Relaxed point defects in Nb (Im-3m)

Each is one defect in a periodic cell, named by the atoms that it adds and removes. Nearby atoms may have rearranged, and its site needn't be the most stable one. Unless it was free, the lattice is the bulk crystal's, which may come from another functional.

One Nb vacancy (Nb53), relaxed in r2SCAN:
53
Lattice="0 0 -9.9069 0 9.9069 0 9.9069 0 0" pbc="T T T"
Nb 1.574 1.574 -8.333
Nb 8.333 1.574 -8.333
Nb 4.953 4.953 -8.257
Nb 1.574 8.333 -8.333
Nb 8.333 8.333 -8.333
Nb 4.953 1.67 -8.237
Nb 1.67 4.953 -8.237
Nb 8.237 4.953 -8.237
Nb 4.953 8.237 -8.237
Nb 3.284 0 -6.623
Nb 6.623 0 -6.623
Nb 0 3.284 -6.623
Nb 3.294 3.294 -6.613
Nb 6.613 3.294 -6.613
Nb 0 6.623 -6.623
Nb 3.294 6.613 -6.613
Nb 6.613 6.613 -6.613
Nb 0 0 -6.543
Nb 4.953 1.649 -4.953
Nb 1.67 1.67 -4.953
Nb 8.237 1.67 -4.953
Nb 1.649 4.953 -4.953
Nb 4.953 4.953 -4.953
Nb 8.257 4.953 -4.953
Nb 1.67 8.237 -4.953
Nb 8.237 8.237 -4.953
Nb 4.953 8.257 -4.953
Nb 0 0 -3.364
Nb 3.284 0 -3.284
Nb 6.623 0 -3.284
Nb 0 3.284 -3.284
Nb 3.294 3.294 -3.294
Nb 6.613 3.294 -3.294
Nb 0 6.623 -3.284
Nb 3.294 6.613 -3.294
Nb 6.613 6.613 -3.294
Nb 4.953 1.67 -1.67
Nb 1.67 4.953 -1.67
Nb 8.237 4.953 -1.67
Nb 4.953 8.237 -1.67
Nb 1.574 1.574 -1.574
Nb 8.333 1.574 -1.574
Nb 4.953 4.953 -1.649
Nb 1.574 8.333 -1.574
Nb 8.333 8.333 -1.574
Nb 3.364 0 0
Nb 6.543 0 0
Nb 3.284 3.284 0
Nb 6.623 3.284 0
Nb 0 3.364 0
Nb 0 6.543 0
Nb 3.284 6.623 0
Nb 6.623 6.623 0
